Relaxed structures from a DFT study of Pt on Al's site at the 1/2⟨110⟩ edge dislocation in Al (Fm-3m)

They can include metastable forms and reference structures, such as a clean host or a free molecule. Learned potentials proposed many of the starting structures, and made any amorphous part.

The defect in the dipole's cell (Al743Pt), relaxed in PBEsol with the first 502 atoms held:
744
Lattice="44.2214 0 0 0.0733 27.8419 2.4589 0 0 9.8355" pbc="T T T"
Al 5.705 1.381 0.748
Al 17.616 1.38 0.744
Al 8.663 1.494 0.717
Al 11.652 1.538 0.703
Al 14.649 1.497 0.713
Al 26.454 0.918 0.82
Al 23.516 1.069 0.798
Al 2.763 1.239 0.775
Al 20.571 1.227 0.774
Al 23.913 7.932 0.781
Al 21.132 8.079 0.795
Al 18.395 8.247 0.841
Al 4.997 8.258 0.827
Al 7.69 8.405 0.917
Al 15.707 8.394 0.939
Al 10.361 8.413 1.019
Al 13.035 8.398 1.031
Al 7.086 3.719 1.524
Al 16.238 3.718 1.517
Al 10.112 3.793 1.476
Al 13.195 3.79 1.47
Al 25.085 3.265 1.61
Al 22.164 3.411 1.589
Al 4.118 3.578 1.564
Al 19.221 3.568 1.561
Al 25.406 10.202 1.598
Al 22.637 10.352 1.61
Al 3.505 10.539 1.625
Al 19.889 10.521 1.634
Al 28.343 17.11 1.567
Al 25.61 17.272 1.602
Al 22.864 17.443 1.628
Al 0.529 17.454 1.637
Al 3.306 17.599 1.646
Al 20.097 17.596 1.641
Al 6.101 17.719 1.649
Al 17.312 17.719 1.646
Al 8.904 17.8 1.65
Al 11.71 17.828 1.65
Al 14.514 17.8 1.649
Al 6.241 10.697 1.658
Al 17.155 10.689 1.668
Al 8.977 10.79 1.696
Al 11.7 10.8 1.716
Al 14.421 10.78 1.704
Al 11.655 6.036 2.095
Al 8.524 6.027 2.199
Al 14.783 6.018 2.173
Al 32.456 19.421 2.204
Al 35.13 19.397 2.23
Al 5.454 5.922 2.335
Al 17.883 5.912 2.322
Al 29.784 19.413 2.287
Al 37.802 19.424 2.337
Al 23.745 5.62 2.411
Al 20.845 5.761 2.386
Al 24.095 12.63 2.425
Al 21.346 12.799 2.448
Al 27.1 19.546 2.389
Al 40.5 19.578 2.42
Al 24.37 19.717 2.442
Al 1.468 26.739 2.443
Al 22.008 26.727 2.445
Al 4.394 26.88 2.424
Al 19.069 26.879 2.423
Al 7.321 27.003 2.404
Al 16.133 27.007 2.401
Al 4.802 12.976 2.467
Al 18.598 12.964 2.473
Al 7.563 13.094 2.491
Al 10.326 13.146 2.512
Al 13.083 13.143 2.515
Al 15.841 13.085 2.497
Al 43.249 19.729 2.456
Al 1.818 19.867 2.466
Al 21.592 19.866 2.459
Al 4.633 19.992 2.464
Al 18.784 19.995 2.46
Al 7.463 20.091 2.46
Al 10.297 20.148 2.455
Al 13.13 20.15 2.454
Al 15.961 20.096 2.456
Al 27.911 26.417 2.5
Al 24.955 26.569 2.469
Al 22.045 1.147 3.245
Al 4.233 1.311 3.221
Al 19.095 1.305 3.219
Al 7.181 1.444 3.191
Al 16.135 1.446 3.186
Al 10.153 1.526 3.166
Al 13.155 1.528 3.164
Al 22.517 8.003 3.244
Al 25.527 14.91 3.235
Al 24.986 0.992 3.268
Al 19.757 8.16 3.271
Al 6.349 8.34 3.325
Al 17.047 8.333 3.343
Al 22.78 15.08 3.26
Al 20.027 15.244 3.281
Al 3.373 15.255 3.282
Al 6.145 15.385 3.292
Al 17.263 15.379 3.293
Al 8.927 15.467 3.3
Al 11.709 15.494 3.305
Al 14.488 15.464 3.302
Al 26.151 21.96 3.344
Al 41.551 21.98 3.324
Al 0.233 22.114 3.297
Al 23.22 22.108 3.301
Al 3.112 22.243 3.283
Al 20.329 22.245 3.282
Al 5.983 22.359 3.272
Al 8.851 22.444 3.263
Al 14.583 22.448 3.261
Al 17.453 22.364 3.269
Al 11.717 22.477 3.258
Al 9.027 8.428 3.433
Al 38.572 21.845 3.403
Al 11.697 8.394 3.499
Al 14.37 8.41 3.452
Al 29.195 21.825 3.464
Al 32.335 21.783 3.596
Al 35.453 21.777 3.557
Al 11.652 3.796 3.923
Al 20.697 3.488 4.035
Al 17.735 3.647 4
Al 5.596 3.651 4.005
Al 8.59 3.769 3.958
Al 14.726 3.768 3.95
Al 29.711 17.058 4.007
Al 26.977 17.185 4.044
Al 23.627 3.337 4.059
Al 24.019 10.274 4.062
Al 21.261 10.434 4.079
Al 4.874 10.62 4.099
Al 18.521 10.609 4.109
Al 15.787 10.747 4.146
Al 7.609 10.757 4.136
Al 24.239 17.359 4.075
Al 43.371 17.377 4.088
Al 1.915 17.529 4.102
Al 21.483 17.522 4.095
Al 4.702 17.663 4.107
Al 18.706 17.662 4.103
Al 7.502 17.765 4.108
Al 10.307 17.821 4.109
Al 13.113 17.821 4.108
Al 15.914 17.766 4.107
Al 39.931 24.183 4.148
Al 24.828 24.307 4.126
Al 42.873 24.327 4.119
Al 1.567 24.467 4.101
Al 21.895 24.46 4.102
Al 4.472 24.598 4.084
Al 18.979 24.6 4.082
Al 7.372 24.71 4.068
Al 16.072 24.715 4.065
Al 10.271 24.779 4.057
Al 13.17 24.782 4.056
Al 10.341 10.801 4.169
Al 13.059 10.794 4.173
Al 30.812 24.04 4.214
Al 33.891 24.019 4.233
Al 27.795 24.149 4.164
Al 36.945 24.056 4.194
Al 10.096 6.039 4.586
Al 13.213 6.032 4.57
Al 6.968 5.985 4.738
Al 16.353 5.978 4.715
Al 31.12 19.407 4.694
Al 33.794 19.418 4.661
Al 36.464 19.389 4.739
Al 19.376 5.836 4.822
Al 3.973 5.853 4.828
Al 28.445 19.463 4.802
Al 39.144 19.496 4.844
Al 11.724 27.094 4.846
Al 25.187 5.554 4.878
Al 22.299 5.689 4.859
Al 25.473 12.552 4.875
Al 22.72 12.714 4.894
Al 3.424 12.899 4.914
Al 19.973 12.884 4.919
Al 6.181 13.042 4.938
Al 17.221 13.032 4.944
Al 25.742 19.634 4.881
Al 41.868 19.656 4.902
Al 0.419 19.799 4.922
Al 22.986 19.793 4.912
Al 3.223 19.931 4.925
Al 20.191 19.933 4.919
Al 6.047 20.046 4.921
Al 17.374 20.05 4.917
Al 8.88 20.126 4.916
Al 14.546 20.129 4.914
Al 11.713 20.156 4.913
Al 26.432 26.49 4.943
Al 23.481 26.648 4.915
Al 44.226 26.667 4.911
Al 2.931 26.811 4.892
Al 20.538 26.804 4.893
Al 5.857 26.946 4.872
Al 17.601 26.947 4.871
Al 8.787 27.05 4.854
Al 14.664 27.054 4.852
Al 8.945 13.128 4.961
Al 14.462 13.121 4.967
Al 11.705 13.151 4.976
Al 29.393 26.355 4.975
Al 8.663 1.494 5.635
Al 11.652 1.538 5.621
Al 14.649 1.497 5.631
Al 26.454 0.919 5.738
Al 23.516 1.069 5.716
Al 2.763 1.239 5.692
Al 20.571 1.227 5.692
Al 5.705 1.381 5.666
Al 17.616 1.38 5.662
Al 23.913 7.932 5.698
Al 21.132 8.079 5.712
Al 4.997 8.258 5.745
Al 26.903 14.833 5.681
Al 24.154 14.994 5.707
Al 1.99 15.178 5.734
Al 21.405 15.164 5.73
Al 4.758 15.325 5.746
Al 18.647 15.317 5.747
Al 1.674 22.179 5.749
Al 21.772 22.178 5.749
Al 4.548 22.304 5.736
Al 18.89 22.308 5.734
Al 7.418 22.407 5.726
Al 16.018 22.412 5.723
Al 10.284 22.468 5.719
Al 13.15 22.47 5.718
Al 18.395 8.247 5.759
Al 7.69 8.405 5.835
Al 7.536 15.433 5.756
Al 15.876 15.428 5.757
Al 10.318 15.488 5.762
Al 13.099 15.486 5.763
Al 27.652 21.885 5.85
Al 40.076 21.911 5.812
Al 24.678 22.036 5.776
Al 43.008 22.048 5.767
Al 10.361 8.413 5.937
Al 13.035 8.397 5.948
Al 15.707 8.394 5.856
Al 37.025 21.797 5.938
Al 30.769 21.792 6.005
Al 33.892 21.778 6.059
Al 7.086 3.719 6.442
Al 16.238 3.718 6.435
Al 10.112 3.792 6.393
Al 13.195 3.789 6.388
Al 25.085 3.265 6.528
Al 22.164 3.411 6.507
Al 4.118 3.578 6.481
Al 19.221 3.568 6.479
Al 25.406 10.202 6.516
Al 22.637 10.352 6.528
Al 3.505 10.539 6.543
Al 28.343 17.11 6.485
Al 25.61 17.272 6.52
Al 22.864 17.443 6.545
Al 20.435 24.532 6.55
Al 5.922 24.658 6.534
Al 17.525 24.662 6.532
Al 8.822 24.752 6.52
Al 11.72 24.79 6.514
Al 14.621 24.756 6.518
Al 19.889 10.521 6.552
Al 6.241 10.697 6.576
Al 17.155 10.689 6.586
Al 8.977 10.79 6.614
Al 11.7 10.8 6.634
Al 14.421 10.78 6.622
Al 0.529 17.454 6.555
Al 3.306 17.599 6.564
Al 20.097 17.596 6.559
Al 6.101 17.719 6.567
Al 17.312 17.719 6.564
Al 8.904 17.8 6.567
Al 11.71 17.828 6.567
Al 14.514 17.8 6.566
Al 29.296 24.082 6.648
Al 38.444 24.113 6.628
Al 26.307 24.227 6.601
Al 41.407 24.255 6.591
Al 0.112 24.398 6.568
Al 23.359 24.385 6.572
Al 3.02 24.534 6.551
Al 32.348 24.023 6.691
Al 35.428 24.026 6.677
Al 11.655 6.036 7.013
Al 8.525 6.027 7.116
Al 14.782 6.018 7.09
Al 32.456 19.421 7.122
Al 35.13 19.397 7.148
Al 17.883 5.912 7.24
Al 29.784 19.413 7.205
Al 23.745 5.62 7.328
Al 20.845 5.761 7.304
Al 5.454 5.922 7.253
Al 24.095 12.63 7.343
Al 37.801 19.424 7.254
Al 27.1 19.546 7.307
Al 40.499 19.578 7.338
Al 4.394 26.88 7.342
Al 19.069 26.879 7.341
Al 7.321 27.003 7.321
Al 16.133 27.007 7.319
Al 10.255 27.081 7.307
Al 13.195 27.084 7.307
Al 21.346 12.799 7.365
Al 4.802 12.976 7.385
Al 18.598 12.964 7.391
Al 7.563 13.094 7.408
Al 10.326 13.146 7.43
Al 13.083 13.143 7.433
Al 15.841 13.085 7.415
Al 24.37 19.717 7.36
Al 43.249 19.729 7.374
Al 1.818 19.867 7.383
Al 21.592 19.866 7.376
Al 4.633 19.992 7.382
Al 18.784 19.995 7.377
Al 7.463 20.091 7.377
Al 10.297 20.148 7.373
Al 13.13 20.15 7.372
Al 15.961 20.096 7.374
Al 27.911 26.417 7.418
Al 24.955 26.569 7.387
Al 1.468 26.739 7.361
Al 22.008 26.727 7.363
Al 4.233 1.311 8.139
Al 19.095 1.305 8.136
Al 7.181 1.444 8.108
Al 16.135 1.446 8.104
Al 10.153 1.526 8.083
Al 13.154 1.528 8.081
Al 24.986 0.992 8.185
Al 22.045 1.147 8.163
Al 22.518 8.003 8.161
Al 19.757 8.159 8.188
Al 6.349 8.34 8.242
Al 25.527 14.91 8.153
Al 22.78 15.08 8.178
Al 20.027 15.244 8.198
Al 3.373 15.255 8.199
Al 6.145 15.385 8.21
Al 17.263 15.379 8.211
Al 8.927 15.467 8.218
Al 11.709 15.494 8.223
Al 14.488 15.464 8.22
Al 41.551 21.98 8.242
Al 0.233 22.114 8.215
Al 23.22 22.108 8.219
Al 3.112 22.243 8.201
Al 20.329 22.245 8.2
Al 5.983 22.359 8.19
Al 8.851 22.444 8.18
Al 14.583 22.448 8.178
Al 17.453 22.364 8.187
Al 11.717 22.477 8.176
Al 17.047 8.334 8.26
Al 38.571 21.845 8.321
Al 26.151 21.96 8.262
Al 9.026 8.428 8.35
Al 11.697 8.394 8.416
Al 14.37 8.41 8.369
Al 29.195 21.825 8.382
Al 32.335 21.783 8.514
Al 35.454 21.777 8.475
Al 11.652 3.796 8.841
Al 17.735 3.647 8.917
Al 5.597 3.651 8.922
Al 8.59 3.769 8.875
Al 14.726 3.768 8.867
Al 29.711 17.058 8.924
Al 23.627 3.337 8.976
Al 20.697 3.488 8.953
Al 24.019 10.274 8.979
Al 21.261 10.434 8.996
Al 4.874 10.62 9.017
Al 18.522 10.609 9.026
Al 26.977 17.185 8.961
Al 24.239 17.359 8.993
Al 43.371 17.377 9.005
Al 1.915 17.529 9.019
Al 21.483 17.522 9.012
Al 4.702 17.663 9.024
Al 18.706 17.662 9.021
Al 7.502 17.765 9.025
Al 10.307 17.821 9.026
Al 13.113 17.821 9.025
Al 15.914 17.766 9.024
Al 24.828 24.307 9.044
Al 42.874 24.327 9.037
Al 1.567 24.467 9.018
Al 21.895 24.46 9.019
Al 4.472 24.598 9.001
Al 18.979 24.6 8.999
Al 7.372 24.71 8.985
Al 16.072 24.715 8.983
Al 10.271 24.779 8.975
Al 13.17 24.782 8.974
Al 15.787 10.747 9.063
Al 7.609 10.757 9.053
Al 10.341 10.801 9.086
Al 13.059 10.794 9.09
Al 30.812 24.04 9.132
Al 27.795 24.149 9.081
Al 36.945 24.057 9.111
Al 39.931 24.182 9.066
Al 33.891 24.019 9.151
Al 10.095 6.039 9.503
Al 13.213 6.032 9.488
Al 16.352 5.978 9.631
Al 31.12 19.407 9.612
Al 33.794 19.418 9.578
Al 19.376 5.836 9.739
Al 3.973 5.853 9.745
Al 6.968 5.985 9.654
Al 36.464 19.389 9.656
Al 28.445 19.463 9.719
Al 25.187 5.554 9.795
Al 22.299 5.689 9.777
Al 25.473 12.552 9.792
Al 22.72 12.714 9.812
Al 3.424 12.899 9.832
Al 19.973 12.884 9.837
Al 39.145 19.496 9.761
Al 25.742 19.634 9.798
Al 41.868 19.656 9.819
Al 0.419 19.799 9.839
Al 22.986 19.793 9.829
Al 3.223 19.932 9.842
Al 20.191 19.933 9.836
Al 6.047 20.046 9.838
Al 17.374 20.05 9.834
Al 8.88 20.126 9.833
Al 14.546 20.129 9.831
Al 11.713 20.156 9.83
Al 23.481 26.648 9.833
Al 44.226 26.667 9.828
Al 2.931 26.811 9.81
Al 20.538 26.804 9.81
Al 5.857 26.946 9.79
Al 17.601 26.948 9.788
Al 8.787 27.05 9.771
Al 11.724 27.094 9.764
Al 14.664 27.054 9.77
Al 6.181 13.042 9.855
Al 17.221 13.032 9.861
Al 8.945 13.128 9.878
Al 14.462 13.122 9.884
Al 11.705 13.151 9.893
Al 29.393 26.355 9.893
Al 26.432 26.49 9.86
Al 26.903 14.833 10.599
Al 24.154 14.994 10.624
Al 21.405 15.164 10.648
Al 7.418 22.407 10.643
Al 16.018 22.412 10.64
Al 10.284 22.468 10.636
Al 13.15 22.47 10.635
Al 1.99 15.178 10.651
Al 4.758 15.325 10.664
Al 18.647 15.317 10.664
Al 7.536 15.433 10.673
Al 15.876 15.428 10.674
Al 10.318 15.488 10.68
Al 13.099 15.486 10.681
Al 40.076 21.911 10.729
Al 24.677 22.036 10.693
Al 43.008 22.048 10.684
Al 1.674 22.179 10.666
Al 21.772 22.178 10.667
Al 4.548 22.304 10.654
Al 18.89 22.308 10.651
Al 27.652 21.885 10.767
Al 30.769 21.792 10.922
Al 37.025 21.797 10.855
Al 33.892 21.778 10.976
Al 17.525 24.662 11.449
Al 8.822 24.751 11.437
Al 11.72 24.79 11.431
Al 14.621 24.756 11.435
Al 38.444 24.113 11.545
Al 26.307 24.227 11.519
Al 41.407 24.255 11.508
Al 0.112 24.398 11.485
Al 23.359 24.385 11.489
Al 3.02 24.534 11.468
Al 20.435 24.532 11.468
Al 5.922 24.658 11.452
Al 32.348 24.023 11.608
Al 35.428 24.026 11.594
Al 29.296 24.082 11.565
Al 10.255 27.081 12.225
Al 13.195 27.084 12.224
Al 29.394 0.798 0.84
Al 38.195 0.831 0.837
Al 41.123 0.958 0.815
Al 44.05 1.097 0.794
Al 29.557 7.708 0.782
Al 32.405 7.665 0.796
Al 35.24 7.671 0.822
Al 38.023 7.732 0.813
Al 26.728 7.805 0.782
Al 40.851 7.839 0.784
Al 43.682 7.963 0.772
Al 2.25 8.104 0.788
Al 32.331 0.732 0.853
Al 35.273 0.745 0.852
Al 31.077 17.029 1.533
Al 33.795 17.014 1.527
Al 33.798 3.03 1.645
Al 27.995 3.139 1.628
Al 30.901 3.057 1.639
Al 36.696 3.102 1.645
Al 39.594 3.176 1.623
Al 42.496 3.303 1.603
Al 1.187 3.435 1.588
Al 30.995 10.005 1.592
Al 33.785 9.995 1.585
Al 36.603 9.986 1.612
Al 28.196 10.08 1.595
Al 39.415 10.116 1.588
Al 42.195 10.229 1.596
Al 0.749 10.377 1.606
Al 36.522 17.032 1.551
Al 39.258 17.135 1.588
Al 41.995 17.297 1.618
Al 29.501 5.393 2.433
Al 32.387 5.354 2.443
Al 26.628 5.493 2.426
Al 38.071 5.457 2.446
Al 40.942 5.537 2.424
Al 43.837 5.652 2.405
Al 2.509 5.785 2.388
Al 32.408 12.324 2.399
Al 35.191 12.306 2.4
Al 29.629 12.373 2.403
Al 37.964 12.369 2.407
Al 26.856 12.481 2.41
Al 40.742 12.503 2.417
Al 43.508 12.653 2.429
Al 2.046 12.818 2.445
Al 35.25 5.387 2.452
Al 30.881 26.31 2.529
Al 33.88 26.282 2.537
Al 36.864 26.334 2.52
Al 39.818 26.455 2.489
Al 42.758 26.596 2.462
Al 1.296 1.167 3.244
Al 30.971 7.679 3.244
Al 33.84 7.661 3.245
Al 28.141 7.753 3.241
Al 39.42 7.781 3.238
Al 25.318 7.866 3.239
Al 42.278 7.9 3.234
Al 0.86 8.033 3.238
Al 31.041 14.686 3.191
Al 33.8 14.66 3.183
Al 36.558 14.68 3.201
Al 28.281 14.768 3.211
Al 39.318 14.785 3.223
Al 42.077 14.935 3.248
Al 33.805 0.727 3.312
Al 30.86 0.753 3.305
Al 36.735 0.794 3.302
Al 27.923 0.852 3.29
Al 39.658 0.89 3.284
Al 42.589 1.023 3.261
Pt 36.628 7.682 3.255
Al 3.63 8.179 3.26
Al 0.611 15.098 3.267
Al 2.648 3.506 4.036
Al 32.417 9.98 4.046
Al 35.222 9.962 4.037
Al 37.987 10.028 4.039
Al 40.784 10.155 4.049
Al 32.439 17.016 3.985
Al 35.158 17.015 3.994
Al 37.889 17.07 4.028
Al 32.352 3.033 4.098
Al 29.451 3.092 4.093
Al 35.252 3.069 4.098
Al 38.141 3.146 4.087
Al 26.542 3.2 4.079
Al 41.045 3.234 4.068
Al 43.948 3.369 4.054
Al 29.598 10.04 4.055
Al 26.801 10.137 4.054
Al 43.584 10.304 4.061
Al 2.128 10.457 4.072
Al 40.624 17.212 4.064
Al 33.783 5.333 4.905
Al 28.065 5.441 4.89
Al 30.936 5.364 4.897
Al 36.662 5.416 4.877
Al 39.548 5.463 4.892
Al 42.4 5.592 4.873
Al 1.06 5.72 4.857
Al 31.017 12.34 4.858
Al 33.797 12.319 4.853
Al 36.578 12.329 4.851
Al 28.24 12.423 4.864
Al 39.359 12.442 4.867
Al 42.129 12.575 4.88
Al 0.669 12.738 4.894
Al 41.289 26.525 4.933
Al 32.378 26.285 4.994
Al 35.38 26.296 4.99
Al 38.342 26.386 4.964
Al 32.421 14.664 5.642
Al 35.179 14.667 5.647
Al 38.199 0.829 5.749
Al 41.124 0.955 5.73
Al 44.051 1.095 5.712
Al 29.557 7.711 5.705
Al 32.404 7.661 5.698
Al 35.237 7.675 5.672
Al 38.025 7.736 5.664
Al 26.728 7.805 5.698
Al 40.853 7.836 5.686
Al 43.682 7.967 5.696
Al 2.25 8.105 5.703
Al 29.663 14.716 5.658
Al 37.937 14.728 5.669
Al 40.698 14.853 5.694
Al 43.453 15.014 5.717
Al 32.332 0.731 5.768
Al 35.27 0.744 5.765
Al 29.393 0.797 5.758
Al 33.796 17.011 6.444
Al 27.998 3.141 6.544
Al 39.592 3.176 6.541
Al 42.494 3.3 6.521
Al 1.184 3.437 6.504
Al 31.005 10.003 6.505
Al 33.815 9.979 6.496
Al 36.604 10.028 6.533
Al 28.195 10.083 6.514
Al 39.39 10.1 6.497
Al 42.188 10.227 6.509
Al 0.75 10.381 6.524
Al 31.077 17.029 6.451
Al 36.522 17.029 6.468
Al 39.257 17.132 6.505
Al 41.995 17.295 6.536
Al 33.803 3.032 6.563
Al 30.903 3.054 6.556
Al 36.696 3.077 6.554
Al 35.233 5.368 7.337
Al 38.094 5.435 7.328
Al 26.626 5.492 7.343
Al 40.966 5.529 7.343
Al 43.839 5.653 7.325
Al 2.511 5.785 7.304
Al 32.407 12.319 7.315
Al 35.186 12.329 7.311
Al 29.628 12.373 7.321
Al 37.969 12.389 7.318
Al 26.856 12.481 7.329
Al 40.744 12.501 7.333
Al 43.511 12.653 7.347
Al 32.367 5.345 7.363
Al 29.5 5.395 7.353
Al 2.046 12.818 7.363
Al 30.881 26.31 7.447
Al 36.864 26.333 7.436
Al 39.821 26.451 7.406
Al 42.759 26.595 7.38
Al 33.878 26.278 7.454
Al 31.043 14.683 8.108
Al 33.798 14.664 8.1
Al 36.557 14.689 8.118
Al 28.282 14.766 8.129
Al 39.32 14.787 8.141
Al 33.8 0.725 8.231
Al 30.864 0.756 8.224
Al 36.735 0.781 8.22
Al 27.926 0.853 8.208
Al 39.662 0.888 8.202
Al 42.585 1.026 8.18
Al 1.293 1.168 8.162
Al 30.967 7.68 8.164
Al 33.8 7.66 8.165
Al 36.631 7.697 8.159
Al 28.137 7.753 8.159
Al 39.46 7.783 8.154
Al 25.318 7.866 8.156
Al 42.283 7.9 8.151
Al 0.864 8.034 8.155
Al 3.631 8.178 8.179
Al 42.075 14.932 8.165
Al 0.609 15.096 8.184
Al 32.438 17.018 8.903
Al 35.157 17.013 8.912
Al 37.889 17.069 8.946
Al 32.351 3.037 9.019
Al 35.246 3.046 9.021
Al 29.449 3.093 9.01
Al 38.146 3.122 9.01
Al 26.542 3.199 8.996
Al 41.043 3.24 8.989
Al 43.95 3.37 8.971
Al 2.648 3.506 8.953
Al 29.595 10.039 8.97
Al 32.396 9.989 8.964
Al 35.203 9.984 8.986
Al 38.002 10.046 8.986
Al 26.799 10.137 8.973
Al 40.801 10.165 8.967
Al 43.586 10.303 8.976
Al 2.13 10.458 8.991
Al 40.625 17.214 8.981
Al 33.817 5.35 9.832
Al 28.063 5.437 9.806
Al 30.943 5.366 9.821
Al 36.663 5.376 9.786
Al 39.51 5.479 9.817
Al 42.391 5.593 9.795
Al 1.063 5.717 9.774
Al 31.018 12.342 9.776
Al 33.799 12.318 9.77
Al 28.241 12.421 9.783
Al 36.578 12.351 9.778
Al 39.354 12.44 9.784
Al 42.126 12.576 9.799
Al 0.667 12.736 9.814
Al 32.377 26.284 9.912
Al 35.377 26.298 9.908
Al 38.344 26.388 9.881
Al 41.291 26.523 9.85
Al 29.662 14.717 10.577
Al 32.421 14.666 10.562
Al 35.177 14.67 10.568
Al 37.939 14.73 10.591
Al 40.698 14.854 10.614
Al 43.453 15.015 10.635
